Relaxed structures: Fm-3m Cu(100) on Pbam PbZrO3(001)

10 cells of Cu(100) on 1 of PbZrO3(001), with [01-3] along [100]; the film is strained by +4.6% and +4.2% in the plane and −6.8% along its normal. The learned potential PET-MAD placed the film on the substrate, for up to three pairs of terminations. DFT then relaxed up to 6 Å on each side of the interface, with the rest of the substrate held and the rest of the film rigid, and the same atoms of each slab alone.

The interface (Cu70O72Pb24Zr24), relaxed in r2SCAN+rVV10:
190
Lattice="5.8805 0 0 0 11.8044 0 0 0 48" pbc="T T F"
Pb 0.816 1.592 6.611
Pb 3.759 4.315 6.61
O 4.185 7.847 6.915
O 1.24 9.854 6.914
Pb 4.792 10.034 6.947
Pb 1.85 7.668 6.953
O 4.606 2.264 7.077
O 1.671 3.641 7.077
O 0.28 0.316 8.504
O 3.228 5.578 8.509
O 0.258 6.092 8.746
O 3.192 11.617 8.742
Zr 4.489 7.271 8.88
Zr 1.544 10.436 8.879
Zr 4.364 1.495 9.014
Zr 1.427 4.406 9.014
O 2.529 8.52 9.02
O 5.467 9.186 9.019
O 2.973 2.888 9.521
O 0.034 3.013 9.518
O 4.12 7.146 10.944
O 1.182 10.557 10.943
O 4.71 1.018 11.023
Pb 1.242 1.543 11.001
Pb 4.179 4.365 11.002
O 1.774 4.884 11.024
Pb 1.685 7.46 11.012
Pb 4.629 10.252 11.014
O 0.182 2.816 12.785
O 3.122 3.086 12.785
O 2.759 8.718 12.785
O 5.699 8.989 12.785
Zr 4.36 1.469 13.051
Zr 1.42 4.433 13.051
Zr 4.46 7.371 13.051
Zr 1.52 10.335 13.051
O 2.94 0 13.231
O 0 5.902 13.231
O 0 0 13.438
O 2.94 5.902 13.438
Pb 1.189 1.45 15.096
O 4.562 1.858 15.096
O 1.622 4.045 15.096
Pb 4.129 4.452 15.096
Pb 1.752 7.352 15.096
O 4.259 7.76 15.096
O 1.319 9.947 15.096
Pb 4.692 10.354 15.096
O 0 0 16.754
O 2.94 5.902 16.754
O 2.94 0 16.961
O 0 5.902 16.961
Zr 4.36 1.469 17.141
Zr 1.42 4.433 17.141
Zr 4.46 7.371 17.141
Zr 1.52 10.335 17.141
O 0.182 2.816 17.406
O 3.122 3.086 17.406
O 2.759 8.718 17.406
O 5.699 8.989 17.406
O 4.705 1.11 19.192
Pb 1.231 1.52 19.192
Pb 4.172 4.382 19.192
O 1.764 4.792 19.192
O 4.116 7.013 19.192
Pb 1.709 7.422 19.192
Pb 4.649 10.284 19.192
O 1.176 10.694 19.192
O 0.182 2.816 20.978
O 3.122 3.086 20.978
O 2.759 8.718 20.978
O 5.699 8.989 20.978
Zr 4.36 1.469 21.244
Zr 1.42 4.433 21.244
Zr 4.46 7.371 21.244
Zr 1.52 10.335 21.244
O 2.94 0 21.424
O 0 5.902 21.424
O 0 0 21.631
O 2.94 5.902 21.631
Pb 1.189 1.45 23.289
O 4.562 1.858 23.289
O 1.622 4.045 23.289
Pb 4.129 4.452 23.289
Pb 1.752 7.352 23.289
O 4.259 7.76 23.289
O 1.319 9.947 23.289
Pb 4.692 10.354 23.289
O 0 0 24.947
O 2.94 5.902 24.947
O 0.012 5.918 25.214
O 2.939 11.797 25.207
Zr 4.359 1.481 25.313
Zr 1.419 4.415 25.323
Zr 4.455 7.406 25.321
Zr 1.514 10.3 25.333
O 0.145 2.842 25.581
O 3.087 3.064 25.592
O 2.769 8.721 25.575
O 5.712 8.987 25.586
O 4.648 1.179 27.387
Pb 1.317 1.472 27.42
Pb 4.24 4.408 27.407
O 1.711 4.727 27.417
O 4.157 7.068 27.386
O 1.226 10.641 27.42
Pb 1.629 7.327 27.458
Pb 4.592 10.36 27.477
O 0.292 2.665 29.321
O 3.241 3.232 29.321
O 0.216 8.595 29.317
O 3.175 9.114 29.319
Zr 4.388 1.446 29.384
Zr 1.442 4.446 29.437
Zr 4.405 7.344 29.374
Zr 1.486 10.344 29.432
O 2.633 0.319 29.459
O 5.566 5.606 29.461
O 2.602 6.241 29.543
O 5.539 11.493 29.544
Cu 0.344 2.276 31.445
Cu 3.639 3.324 31.446
Cu 2.543 0.72 31.474
Cu 5.178 5.538 31.477
Cu 2.558 6.645 31.498
Cu 0.335 8.189 31.45
Cu 3.626 9.206 31.459
Cu 5.16 11.429 31.499
Cu 1.479 4.435 32.052
Cu 1.461 10.335 32.054
Cu 4.405 1.489 33.017
Cu 4.407 7.388 33.031
Cu 0.824 0.441 33.243
Cu 2.104 2.524 33.22
Cu 5.448 3.79 33.228
Cu 3.372 5.076 33.236
Cu 0.819 6.34 33.242
Cu 2.091 8.431 33.235
Cu 5.44 9.69 33.245
Cu 3.359 10.979 33.234
Cu 1.466 4.432 34.807
Cu 1.462 10.338 34.812
Cu 2.669 0.873 34.883
Cu 0.259 2.104 34.887
Cu 3.79 3.224 34.885
Cu 5.018 5.641 34.888
Cu 2.668 6.771 34.881
Cu 0.256 8.001 34.892
Cu 3.784 9.128 34.89
Cu 5.014 11.55 34.882
Cu 0.874 0.304 36.517
Cu 4.403 1.485 36.517
Cu 2.05 2.665 36.517
Cu 5.579 3.846 36.517
Cu 3.227 5.026 36.517
Cu 0.874 6.207 36.517
Cu 4.403 7.387 36.517
Cu 2.05 8.567 36.517
Cu 5.579 9.748 36.517
Cu 3.227 10.928 36.517
Cu 2.638 0.895 38.15
Cu 0.285 2.075 38.15
Cu 3.814 3.255 38.15
Cu 1.462 4.436 38.15
Cu 4.99 5.616 38.15
Cu 2.638 6.797 38.15
Cu 0.285 7.977 38.15
Cu 3.814 9.158 38.15
Cu 1.462 10.338 38.15
Cu 4.99 11.518 38.15
Cu 0.872 0.303 39.82
Cu 4.4 1.484 39.82
Cu 2.048 2.664 39.82
Cu 5.577 3.845 39.82
Cu 3.224 5.025 39.82
Cu 0.872 6.205 39.82
Cu 4.4 7.386 39.82
Cu 2.048 8.566 39.82
Cu 5.577 9.747 39.82
Cu 3.224 10.927 39.82
Cu 2.636 0.893 41.422
Cu 0.284 2.073 41.422
Cu 3.812 3.254 41.422
Cu 1.46 4.434 41.422
Cu 4.989 5.614 41.422
Cu 2.636 6.795 41.422
Cu 0.284 7.975 41.422
Cu 3.812 9.156 41.422
Cu 1.46 10.336 41.422
Cu 4.989 11.517 41.422

The strained slab of Fm-3m Cu(100) alone (Cu70), relaxed in r2SCAN+rVV10:
70
Lattice="5.8805 0 0 0 11.8044 0 0 0 23.04" pbc="T T F"
Cu 2.643 0.899 6.594
Cu 0.288 2.08 6.595
Cu 3.819 3.258 6.594
Cu 1.465 4.439 6.595
Cu 4.994 5.62 6.595
Cu 2.641 6.8 6.595
Cu 0.29 7.981 6.595
Cu 3.817 9.161 6.594
Cu 1.465 10.342 6.595
Cu 4.993 11.523 6.594
Cu 0.878 0.309 8.2
Cu 4.406 1.488 8.201
Cu 2.054 2.669 8.2
Cu 5.582 3.85 8.202
Cu 3.23 5.029 8.2
Cu 0.877 6.21 8.201
Cu 4.406 7.391 8.2
Cu 2.054 8.572 8.2
Cu 5.581 9.752 8.2
Cu 3.23 10.932 8.2
Cu 2.642 0.898 9.864
Cu 0.29 2.079 9.864
Cu 3.817 3.259 9.864
Cu 1.466 4.44 9.864
Cu 4.994 5.621 9.864
Cu 2.642 6.801 9.863
Cu 0.289 7.981 9.864
Cu 3.818 9.162 9.864
Cu 1.465 10.342 9.863
Cu 4.994 11.522 9.864
Cu 0.878 0.308 11.521
Cu 4.406 1.489 11.521
Cu 2.054 2.669 11.521
Cu 5.582 3.85 11.521
Cu 3.23 5.03 11.521
Cu 0.878 6.211 11.521
Cu 4.406 7.391 11.521
Cu 2.054 8.572 11.521
Cu 5.582 9.752 11.521
Cu 3.23 10.932 11.521
Cu 2.641 0.899 13.153
Cu 0.289 2.079 13.153
Cu 3.817 3.26 13.153
Cu 1.465 4.44 13.153
Cu 4.993 5.62 13.153
Cu 2.641 6.801 13.153
Cu 0.289 7.981 13.153
Cu 3.817 9.162 13.153
Cu 1.465 10.342 13.153
Cu 4.993 11.523 13.153
Cu 0.876 0.307 14.823
Cu 4.404 1.488 14.823
Cu 2.052 2.668 14.823
Cu 5.58 3.849 14.823
Cu 3.228 5.029 14.823
Cu 0.876 6.21 14.823
Cu 4.404 7.39 14.823
Cu 2.052 8.57 14.823
Cu 5.58 9.751 14.823
Cu 3.228 10.931 14.823
Cu 2.64 0.897 16.425
Cu 0.288 2.077 16.425
Cu 3.816 3.258 16.425
Cu 1.464 4.438 16.425
Cu 4.992 5.619 16.425
Cu 2.64 6.799 16.425
Cu 0.288 7.979 16.425
Cu 3.816 9.16 16.425
Cu 1.464 10.34 16.425
Cu 4.992 11.521 16.425

The interface (Cu70O72Pb24Zr24), relaxed in r2SCAN+rVV10:
190
Lattice="5.8805 0 0 0 11.8044 0 0 0 48" pbc="T T F"
Pb 1.123 1.361 6.706
Pb 4.069 4.543 6.714
Pb 1.805 7.257 6.722
Pb 4.75 10.448 6.721
O 4.814 0.945 6.845
O 1.878 4.953 6.845
O 3.997 6.843 6.847
O 1.06 10.867 6.846
O 0.334 2.697 8.526
O 3.272 3.201 8.525
O 2.614 8.608 8.526
O 5.556 9.095 8.521
Zr 4.384 1.483 8.811
Zr 1.443 4.419 8.812
Zr 4.435 7.383 8.811
Zr 1.496 10.324 8.811
O 5.875 5.896 8.879
O 2.944 11.802 8.882
O 2.935 5.903 9.35
O 5.878 11.8 9.351
Pb 1.174 1.439 10.886
O 4.551 1.85 10.874
O 1.608 4.05 10.874
Pb 4.113 4.468 10.887
Pb 1.763 7.347 10.888
O 4.275 7.749 10.873
O 1.337 9.956 10.874
Pb 4.701 10.369 10.888
O 0 0 12.538
O 2.94 5.902 12.538
O 2.94 0 12.745
O 0 5.902 12.745
Zr 4.36 1.469 12.926
Zr 1.42 4.433 12.926
Zr 4.46 7.371 12.926
Zr 1.52 10.335 12.926
O 0.182 2.816 13.191
O 3.122 3.086 13.191
O 2.759 8.718 13.191
O 5.699 8.989 13.191
O 4.705 1.11 14.977
Pb 1.231 1.52 14.977
Pb 4.172 4.382 14.977
O 1.764 4.792 14.977
O 4.116 7.013 14.977
Pb 1.709 7.422 14.977
Pb 4.649 10.284 14.977
O 1.176 10.694 14.977
O 0.182 2.816 16.763
O 3.122 3.086 16.763
O 2.759 8.718 16.763
O 5.699 8.989 16.763
Zr 4.36 1.469 17.028
Zr 1.42 4.433 17.028
Zr 4.46 7.371 17.028
Zr 1.52 10.335 17.028
O 2.94 0 17.209
O 0 5.902 17.209
O 0 0 17.416
O 2.94 5.902 17.416
Pb 1.189 1.45 19.073
O 4.562 1.858 19.073
O 1.622 4.045 19.073
Pb 4.129 4.452 19.073
Pb 1.752 7.352 19.073
O 4.259 7.76 19.073
O 1.319 9.947 19.073
Pb 4.692 10.354 19.073
O 0 0 20.731
O 2.94 5.902 20.731
O 2.94 0 20.938
O 0 5.902 20.938
Zr 4.36 1.469 21.119
Zr 1.42 4.433 21.119
Zr 4.46 7.371 21.119
Zr 1.52 10.335 21.119
O 0.182 2.816 21.384
O 3.122 3.086 21.384
O 2.759 8.718 21.384
O 5.699 8.989 21.384
O 4.705 1.11 23.17
Pb 1.231 1.52 23.17
Pb 4.172 4.382 23.17
O 1.764 4.792 23.17
O 4.116 7.013 23.17
Pb 1.709 7.422 23.17
Pb 4.649 10.284 23.17
O 1.176 10.694 23.17
O 0.147 2.857 24.949
O 3.088 3.049 24.94
O 2.722 8.7 25.004
O 5.673 9.001 24.995
Zr 4.395 1.471 25.211
Zr 1.455 4.427 25.22
Zr 4.457 7.335 25.201
Zr 1.51 10.374 25.214
O 0.06 5.947 25.378
O 2.989 11.764 25.363
O 2.949 5.898 25.594
O 5.88 11.803 25.594
Pb 1.681 7.364 27.176
Pb 4.631 10.366 27.2
O 4.434 1.773 27.286
O 1.56 4.116 27.312
O 4.304 7.682 27.261
O 1.359 10.039 27.299
Pb 4.225 4.387 27.441
Pb 1.345 1.517 27.468
O 5.572 5.613 29.238
O 2.692 6.154 29.152
Zr 4.451 7.436 29.247
O 5.622 11.558 29.165
O 2.644 0.298 29.252
Zr 4.383 1.474 29.289
Zr 1.426 4.46 29.335
Zr 1.51 10.271 29.31
O 0.307 2.625 29.367
O 3.256 3.262 29.383
O 0.299 8.539 29.425
O 3.248 9.144 29.423
Cu 2.615 6.578 31.343
Cu 2.558 0.681 31.352
Cu 0.366 2.23 31.368
Cu 3.634 3.336 31.371
Cu 5.153 5.55 31.358
Cu 0.382 8.123 31.396
Cu 3.641 9.212 31.397
Cu 5.19 11.444 31.351
Cu 1.457 4.43 31.941
Cu 1.452 10.327 31.95
Cu 4.396 1.471 32.906
Cu 4.403 7.37 32.94
Cu 0.823 0.432 33.129
Cu 2.1 2.521 33.133
Cu 5.442 3.78 33.126
Cu 3.358 5.066 33.138
Cu 0.834 6.332 33.121
Cu 2.104 8.423 33.148
Cu 5.441 9.685 33.138
Cu 3.362 10.973 33.128
Cu 1.46 4.425 34.706
Cu 1.461 10.33 34.708
Cu 2.668 0.858 34.782
Cu 0.254 2.088 34.78
Cu 3.789 3.213 34.78
Cu 5.021 5.63 34.783
Cu 2.667 6.756 34.79
Cu 0.258 7.986 34.781
Cu 3.789 9.12 34.785
Cu 5.015 11.539 34.786
Cu 0.874 0.292 36.414
Cu 4.403 1.472 36.414
Cu 2.05 2.653 36.414
Cu 5.579 3.833 36.414
Cu 3.227 5.014 36.414
Cu 0.874 6.194 36.414
Cu 4.403 7.375 36.414
Cu 2.05 8.555 36.414
Cu 5.579 9.736 36.414
Cu 3.227 10.916 36.414
Cu 2.638 0.882 38.047
Cu 0.285 2.063 38.047
Cu 3.814 3.243 38.047
Cu 1.462 4.423 38.047
Cu 4.99 5.604 38.047
Cu 2.638 6.784 38.047
Cu 0.285 7.965 38.047
Cu 3.814 9.145 38.047
Cu 1.462 10.326 38.047
Cu 4.99 11.506 38.047
Cu 0.872 0.291 39.717
Cu 4.401 1.471 39.717
Cu 2.048 2.652 39.717
Cu 5.577 3.832 39.717
Cu 3.224 5.013 39.717
Cu 0.872 6.193 39.717
Cu 4.401 7.373 39.717
Cu 2.048 8.554 39.717
Cu 5.577 9.734 39.717
Cu 3.224 10.915 39.717
Cu 2.636 0.88 41.319
Cu 0.284 2.061 41.319
Cu 3.813 3.241 41.319
Cu 1.46 4.422 41.319
Cu 4.989 5.602 41.319
Cu 2.636 6.783 41.319
Cu 0.284 7.963 41.319
Cu 3.813 9.143 41.319
Cu 1.46 10.324 41.319
Cu 4.989 11.504 41.319

The interface (Cu70O72Pb24Zr24), relaxed in r2SCAN+rVV10:
190
Lattice="5.8805 0 0 0 11.8044 0 0 0 48" pbc="T T F"
O 0.055 2.835 6.633
O 2.994 3.064 6.634
O 2.888 8.742 6.63
O 5.832 8.959 6.62
O 2.938 0.002 6.907
Zr 4.312 1.585 6.934
Zr 1.372 4.317 6.936
O 5.872 5.895 6.912
Zr 4.505 7.492 6.934
Zr 1.564 10.216 6.937
O 2.937 5.903 7.217
O 0.001 11.802 7.217
Pb 1.255 1.322 8.732
Pb 4.201 4.589 8.729
Pb 1.68 7.224 8.741
Pb 4.617 10.495 8.748
O 4.401 1.775 8.874
O 1.453 4.12 8.875
O 4.426 7.681 8.875
O 1.484 10.019 8.876
O 0.002 0 10.471
O 2.937 5.905 10.468
O 5.878 5.901 10.81
O 2.945 11.802 10.807
Zr 1.427 4.426 10.949
Zr 4.452 7.381 10.95
Zr 4.368 1.481 10.951
Zr 1.513 10.328 10.95
O 0.182 2.816 11.207
O 3.122 3.086 11.207
O 2.759 8.718 11.207
O 5.699 8.989 11.207
O 4.705 1.11 12.993
Pb 1.231 1.52 12.993
Pb 4.172 4.382 12.993
O 1.764 4.792 12.993
O 4.116 7.013 12.993
Pb 1.709 7.422 12.993
Pb 4.649 10.284 12.993
O 1.176 10.694 12.993
O 0.182 2.816 14.779
O 3.122 3.086 14.779
O 2.759 8.718 14.779
O 5.699 8.989 14.779
Zr 4.36 1.469 15.044
Zr 1.42 4.433 15.044
Zr 4.46 7.371 15.044
Zr 1.52 10.335 15.044
O 2.94 0 15.225
O 0 5.902 15.225
O 0 0 15.432
O 2.94 5.902 15.432
Pb 1.189 1.45 17.09
O 4.562 1.858 17.09
O 1.622 4.045 17.09
Pb 4.129 4.452 17.09
Pb 1.752 7.352 17.09
O 4.259 7.76 17.09
O 1.319 9.947 17.09
Pb 4.692 10.354 17.09
O 0 0 18.747
O 2.94 5.902 18.747
O 2.94 0 18.954
O 0 5.902 18.954
Zr 4.36 1.469 19.135
Zr 1.42 4.433 19.135
Zr 4.46 7.371 19.135
Zr 1.52 10.335 19.135
O 0.182 2.816 19.4
O 3.122 3.086 19.4
O 2.759 8.718 19.4
O 5.699 8.989 19.4
O 4.705 1.11 21.186
Pb 1.231 1.52 21.186
Pb 4.172 4.382 21.186
O 1.764 4.792 21.186
O 4.116 7.013 21.186
Pb 1.709 7.422 21.186
Pb 4.649 10.284 21.186
O 1.176 10.694 21.186
O 0.182 2.816 22.972
O 3.122 3.086 22.972
O 2.759 8.718 22.972
O 5.699 8.989 22.972
Zr 4.36 1.469 23.237
Zr 1.42 4.433 23.237
Zr 4.46 7.371 23.237
Zr 1.52 10.335 23.237
O 2.94 0 23.418
O 0 5.902 23.418
O 0 0 23.625
O 2.94 5.902 23.625
Pb 1.178 1.446 25.265
O 4.552 1.841 25.285
O 1.61 4.06 25.28
Pb 4.12 4.46 25.267
Pb 1.762 7.346 25.267
O 4.271 7.744 25.28
O 1.331 9.963 25.285
Pb 4.703 10.36 25.265
O 0.001 -0.001 26.889
O 2.941 5.902 26.917
O 0 5.901 27.112
O 2.943 0 27.171
Zr 4.354 1.476 27.333
Zr 1.409 4.425 27.332
Zr 4.473 7.38 27.332
Zr 1.53 10.33 27.332
O 0.129 2.845 27.586
O 3.071 3.06 27.575
O 2.812 8.745 27.575
O 5.756 8.959 27.586
Pb 4.174 4.492 29.248
Pb 1.706 7.315 29.249
Pb 1.214 1.422 29.283
Pb 4.671 10.383 29.282
O 4.776 0.984 29.366
O 1.732 4.933 29.365
O 4.154 6.873 29.366
O 1.111 10.82 29.366
Cu 1.326 5.124 31.346
Cu 4.574 6.679 31.345
Cu 4.599 0.764 31.37
Cu 1.3 11.04 31.369
Cu 2.318 1.852 31.694
Cu 0.002 2.955 31.666
Cu 0.019 8.848 31.664
Cu 3.582 9.952 31.695
Cu 3.588 4.032 31.782
Cu 2.314 7.772 31.78
Cu 5.364 4.816 33.147
Cu 0.538 6.989 33.146
Cu 2.95 0 33.155
Cu 0.563 1.097 33.155
Cu 2.951 5.902 33.192
Cu 5.338 10.706 33.156
Cu 4.147 2.272 33.274
Cu 1.74 3.59 33.268
Cu 4.163 8.214 33.268
Cu 1.754 9.53 33.273
Cu 3.569 4.132 34.841
Cu 2.334 7.672 34.841
Cu 4.712 0.564 34.887
Cu 2.336 1.76 34.855
Cu 0.007 2.949 34.86
Cu 1.191 5.329 34.888
Cu 4.712 6.475 34.888
Cu 0.015 8.854 34.86
Cu 3.566 10.044 34.854
Cu 1.19 11.239 34.887
Cu 2.951 0 36.513
Cu 0.599 1.18 36.513
Cu 4.127 2.36 36.513
Cu 1.775 3.541 36.513
Cu 5.303 4.721 36.513
Cu 2.951 5.902 36.513
Cu 0.599 7.082 36.513
Cu 4.127 8.263 36.513
Cu 1.775 9.443 36.513
Cu 5.303 10.623 36.513
Cu 4.714 0.59 38.146
Cu 2.362 1.77 38.146
Cu 0.01 2.951 38.146
Cu 3.538 4.131 38.146
Cu 1.186 5.312 38.146
Cu 4.714 6.492 38.146
Cu 2.362 7.672 38.146
Cu 0.01 8.853 38.146
Cu 3.538 10.033 38.146
Cu 1.186 11.214 38.146
Cu 0.597 1.179 39.815
Cu 4.125 2.359 39.815
Cu 1.773 3.54 39.815
Cu 5.301 4.72 39.815
Cu 2.949 5.901 39.815
Cu 0.597 7.081 39.815
Cu 4.125 8.262 39.815
Cu 1.773 9.442 39.815
Cu 5.301 10.622 39.815
Cu 2.949 11.803 39.815
Cu 4.713 0.588 41.417
Cu 2.361 1.768 41.417
Cu 0.009 2.949 41.417
Cu 3.537 4.129 41.417
Cu 1.185 5.31 41.417
Cu 4.713 6.49 41.417
Cu 2.361 7.671 41.417
Cu 0.009 8.851 41.417
Cu 3.537 10.031 41.417
Cu 1.185 11.212 41.417
